Relaxed structures: P-4m2 Si3Ge(110) [diamond structure (100)] on P4/nmm SnO(001)

1 cell of Si3Ge(110) on 2 of SnO(001), with [001] along [110]; the film is strained by −1.8% and −2.3% in the plane and +1.9% along its normal. The learned potential PET-MAD placed the film on the substrate, for up to three pairs of terminations. DFT then relaxed up to 6 Å on each side of the interface, with the rest of the substrate held and the rest of the film rigid, and the same atoms of each slab alone.

The interface (Ge9H4O20Si27Sn20), relaxed in r2SCAN+rVV10:
80
Lattice="3.7972 3.7972 0 -3.7972 3.7972 0 0 0 64" pbc="T T F"
Sn -0.005 1.901 7.556
Sn -0.005 5.698 7.556
O 1.893 1.902 8.718
O -0.006 3.801 8.718
O 3.792 3.801 8.718
O 1.893 5.699 8.718
Sn -1.903 3.8 9.87
Sn 1.894 3.801 9.87
Sn 0 1.899 12.461
Sn 0 5.696 12.461
O 0 0 13.613
O -1.899 1.899 13.613
O 1.899 1.899 13.613
O 0 3.797 13.613
Sn -1.899 3.797 14.765
Sn 1.899 3.797 14.765
Sn 0 1.899 17.232
Sn 0 5.696 17.232
O 0 0 18.384
O -1.899 1.899 18.384
O 1.899 1.899 18.384
O 0 3.797 18.384
Sn -1.899 3.797 19.535
Sn 1.899 3.797 19.535
Sn 0 1.899 22.003
Sn 0 5.696 22.003
O 0 0 23.154
O -1.899 1.899 23.154
O 1.899 1.899 23.154
O 0 3.797 23.154
Sn -1.899 3.797 24.306
Sn 1.899 3.797 24.306
Sn -0.034 1.914 26.899
Sn 0.147 5.49 27.027
O -1.861 5.528 27.509
O -0.149 3.652 28.057
O -0.218 0.497 28.456
O 1.383 5.88 28.772
Sn -1.996 4.075 28.998
Sn 2.175 4.478 30.166
Si -1.728 5.7 30.918
Si 0.102 1.488 32.019
Ge 0.289 5.252 31.986
Si 0.007 3.372 33.404
Si 0.206 7.177 33.39
Ge 2.007 3.34 34.715
Si -1.797 3.381 34.862
Si 2.033 5.244 36.167
Si -1.812 5.279 36.193
Si 0.11 1.462 37.581
Ge 0.111 5.259 37.561
Si 0.079 3.35 38.965
Si 0.14 7.17 38.964
Ge 2.01 3.36 40.348
Si -1.789 3.361 40.368
Si -1.819 5.249 41.752
Si 2.039 5.271 41.751
Ge 0.111 5.259 43.135
Si 0.11 1.462 43.155
Si 0.079 3.35 44.539
Si 0.14 7.17 44.538
Si -1.789 3.361 45.942
Ge 2.01 3.36 45.922
Si -1.819 5.249 47.325
Si 2.039 5.271 47.324
Si 0.11 1.462 48.729
Ge 0.111 5.259 48.709
Si 0.092 3.34 50.107
Si 0.132 7.181 50.117
Si -1.778 3.361 51.494
Ge 2.003 3.361 51.512
Si -1.789 5.227 52.897
Si 2.013 5.294 52.897
Si 0.112 1.414 54.237
Ge 0.111 5.357 54.295
H 0.145 2.584 55.141
H 0.148 4.186 55.266
Si 0.072 7.226 55.683
H 2.648 3.428 56.535
H -2.528 3.426 56.566

The strained slab of P-4m2 Si3Ge(110) [diamond structure (100)] alone (Ge9H4Si27), relaxed in r2SCAN+rVV10:
40
Lattice="3.7972 3.7972 0 -3.7972 3.7972 0 0 0 38.4" pbc="T T F"
Ge -0.091 5.299 6.814
Si -0.99 1.53 6.987
Si 1.218 1.49 7.142
Si -0.079 3.401 8.39
Si -0.007 7.207 8.383
Si -1.939 3.403 9.849
Ge 1.861 3.414 9.83
Si -1.972 5.29 11.231
Si 1.864 5.324 11.238
Si -0.056 1.509 12.64
Ge -0.055 5.306 12.62
Si -0.087 3.397 14.024
Si -0.025 7.216 14.023
Si -1.955 3.408 15.427
Ge 1.844 3.407 15.407
Si -1.985 5.295 16.811
Si 1.873 5.317 16.81
Si -0.056 1.509 18.214
Ge -0.055 5.306 18.194
Si -0.087 3.397 19.598
Si -0.025 7.216 19.597
Si -1.955 3.408 21.001
Ge 1.844 3.407 20.981
Si -1.985 5.295 22.385
Si 1.873 5.317 22.384
Si -0.056 1.509 23.788
Ge -0.055 5.306 23.768
Si -0.073 3.387 25.166
Si -0.034 7.227 25.176
Si -1.944 3.408 26.553
Ge 1.837 3.408 26.572
Si -1.954 5.274 27.956
Si 1.847 5.341 27.956
Si -0.054 1.461 29.296
Ge -0.055 5.404 29.354
H -0.02 2.631 30.2
H -0.018 4.233 30.325
Si -0.094 7.273 30.742
H -2.694 3.473 31.626
H 2.482 3.475 31.594
